Relaxed point defects in Ca3Si2O7 (P21/c)

Each is one defect in a periodic cell, named by the atoms that it adds and removes. Nearby atoms may have rearranged, and its site needn't be the most stable one. Unless it was free, the lattice is the bulk crystal's, which may come from another functional.

Cr in place of one Si atom (Ca24CrO56Si15, charge -4, atomic moments summing to 3.4 μB), loosely relaxed in r2SCAN:
96
Lattice="5.2063 0 -9.1866 7.8582 -8.89 0.0058 -7.8582 -8.89 -0.0058" pbc="T T T"
Ca 7.442 -3.863 -9.132
Ca 7.653 -12.779 -8.861
O 5.278 -5.881 -8.555
O 5.145 -14.942 -8.539
Si 4.568 -11.484 -8.407
O 0.489 -8.075 -8.392
O 8.285 -7.859 -8.41
O 4.528 -9.852 -8.326
Si 4.663 -2.532 -8.335
O 4.441 -0.933 -8.238
O 3.323 -3.308 -7.96
O 1.266 -5.49 -7.906
O 9.06 -5.276 -7.9
O 3.143 -11.997 -7.807
O 5.799 -12.226 -7.7
Ca 2.17 -9.762 -7.692
Ca 9.904 -9.668 -7.682
O 0.348 -11.193 -7.569
Ca 6.007 -8.257 -7.608
Ca -1.912 -8.225 -7.648
O 8.504 -11.255 -7.546
Si 0.756 -6.896 -7.319
Si 8.598 -6.711 -7.331
O 5.759 -3.065 -7.19
Si -0.795 -11.241 -6.428
O 1.99 -7.578 -6.405
O 9.808 -7.463 -6.422
O -0.51 -6.908 -6.322
O 7.393 -6.542 -6.275
Ca 1.825 -3.762 -6.181
Ca 5.669 -14.075 -6.133
Ca 1.837 -12.642 -6.104
Cr 7.044 -11.27 -6.126
Ca 5.591 -5.241 -6.056
O -1.209 -9.785 -5.881
O 6.859 -9.329 -5.928
O -3.331 -7.642 -5.943
O 4.539 -7.674 -5.849
O -0.271 -4.213 -5.581
O 3.277 -14.246 -5.48
O 3.309 -5.401 -5.465
Si 3.178 -15.846 -5.412
O -0.451 -12.389 -5.362
Si 3.165 -7.012 -5.361
O 2.122 -10.284 -5.283
O 2.659 -1.43 -5.229
Ca 0.385 -8.426 -4.677
Ca 8.195 -8.21 -4.667
Ca 5.118 -9.57 -4.576
Ca -3.069 -9.402 -4.542
O 2.782 -16.311 -3.897
O 2.644 -7.395 -3.865
Si 1.994 -10.805 -3.751
O -2.26 -5.422 -3.802
O 5.662 -5.35 -3.773
Si 2.034 -1.849 -3.784
O 1.842 -12.412 -3.658
O 1.884 -3.452 -3.672
Ca -0.521 -3.695 -3.47
O 8.562 -9.991 -3.295
O -1.455 -8.017 -3.284
O 6.387 -7.982 -3.208
Ca -0.499 -12.497 -3.086
O 0.675 -10.138 -3.107
Ca 3.328 -5.09 -3.054
Ca 3.359 -13.971 -3.028
O -2.25 -10.998 -3.045
O 3.313 -10.295 -2.867
O 5.822 -11.009 -2.764
O -4.674 -10.223 -2.677
Si -1.876 -6.559 -2.747
Si 5.983 -6.515 -2.702
O -0.562 -14.713 -1.92
Si -3.389 -10.961 -1.897
Si 4.497 -10.961 -1.853
O -0.602 -5.823 -1.917
O -3.055 -6.621 -1.636
O 4.781 -6.516 -1.621
Ca -0.799 -9.557 -1.507
Ca 7.162 -9.6 -1.529
Ca -4.796 -8.091 -1.47
Ca 3.071 -8.073 -1.493
O -3.813 -12.418 -1.354
O 4.082 -12.431 -1.334
O 1.959 -5.671 -1.305
O 1.962 -14.551 -1.207
O 0.768 -16.861 -0.927
O 0.72 -7.95 -0.927
Si 0.571 -15.254 -0.812
O -0.655 -11.913 -0.815
O -3.061 -9.81 -0.818
O 4.697 -9.747 -0.808
Si 0.576 -6.347 -0.847
O 0.121 -2.886 -0.589
Ca -2.195 -13.778 -0.101
Ca -2.196 -5.036 -0.116

Cr in place of one Si atom (Ca24CrO56Si15, charge -3, atomic moments summing to 3.7 μB), loosely relaxed in r2SCAN:
96
Lattice="5.2063 0 -9.1866 7.8582 -8.89 0.0058 -7.8582 -8.89 -0.0058" pbc="T T T"
Ca 7.44 -3.862 -9.135
Ca 7.645 -12.787 -8.86
O 5.139 -14.942 -8.558
O 5.266 -5.895 -8.568
Si 4.572 -11.486 -8.405
O 0.485 -8.075 -8.388
O 8.293 -7.877 -8.395
Si 4.659 -2.541 -8.354
O 4.54 -9.856 -8.318
O 4.461 -0.941 -8.26
O 1.256 -5.481 -7.891
O 9.056 -5.281 -7.901
O 3.316 -3.294 -7.938
O 3.152 -12 -7.8
O 5.792 -12.223 -7.662
Ca 2.182 -9.759 -7.702
Ca 9.932 -9.681 -7.688
Ca -1.92 -8.223 -7.658
O 0.366 -11.185 -7.567
Ca 6 -8.238 -7.623
O 8.484 -11.247 -7.53
Si 0.755 -6.897 -7.32
Si 8.602 -6.716 -7.328
O 5.783 -3.077 -7.237
Si -0.796 -11.24 -6.445
O 1.979 -7.579 -6.394
O 9.814 -7.455 -6.412
O -0.514 -6.893 -6.324
O 7.392 -6.559 -6.275
Ca 1.822 -3.765 -6.167
Ca 5.675 -14.101 -6.111
Ca 1.818 -12.654 -6.116
Cr 7.034 -11.257 -6.125
Ca 5.586 -5.243 -6.064
O -1.214 -9.786 -5.894
O 6.803 -9.325 -5.918
O 4.533 -7.655 -5.871
O -3.33 -7.636 -5.939
O -0.287 -4.191 -5.551
O 3.289 -14.229 -5.477
O 3.3 -5.394 -5.462
Si 3.184 -15.83 -5.404
O -0.453 -12.387 -5.376
Si 3.161 -7.003 -5.364
O 2.236 -10.312 -5.273
O 2.648 -1.413 -5.219
Ca 0.371 -8.421 -4.679
Ca 8.189 -8.232 -4.671
Ca 5.063 -9.525 -4.582
Ca -3.072 -9.4 -4.539
O 2.78 -16.29 -3.889
O 2.672 -7.406 -3.862
O -2.271 -5.392 -3.778
O 5.655 -5.349 -3.779
Si 2.034 -1.85 -3.774
O 1.859 -12.416 -3.656
Si 1.991 -10.809 -3.747
O 1.896 -3.454 -3.67
Ca -0.493 -3.684 -3.423
O 8.54 -10.022 -3.298
O -1.462 -8.001 -3.296
O 0.648 -10.148 -3.155
O 6.368 -7.984 -3.225
Ca -0.5 -12.496 -3.105
Ca 3.342 -5.085 -3.05
Ca 3.347 -13.992 -2.996
O -2.257 -11.001 -3.042
O 5.778 -11.015 -2.817
O 3.273 -10.295 -2.814
O -4.687 -10.216 -2.659
Si -1.876 -6.546 -2.742
Si 5.988 -6.512 -2.711
O -0.542 -14.718 -1.951
Si -3.394 -10.957 -1.892
Si 4.49 -10.963 -1.851
O -0.582 -5.824 -1.936
O -3.04 -6.618 -1.616
O 4.799 -6.518 -1.615
Ca -0.799 -9.555 -1.514
Ca 7.146 -9.592 -1.541
Ca -4.79 -8.086 -1.463
Ca 3.084 -8.063 -1.477
O -3.808 -12.415 -1.344
O 4.085 -12.43 -1.32
O 1.969 -5.677 -1.3
O 1.968 -14.556 -1.193
O 0.767 -16.869 -0.944
O 0.733 -7.959 -0.949
Si 0.583 -6.357 -0.856
Si 0.572 -15.262 -0.827
O -0.602 -11.913 -0.813
O -3.05 -9.806 -0.819
O 4.73 -9.755 -0.812
O 0.063 -2.928 -0.625
Ca -2.188 -13.782 -0.093
Ca -2.187 -5.032 -0.101
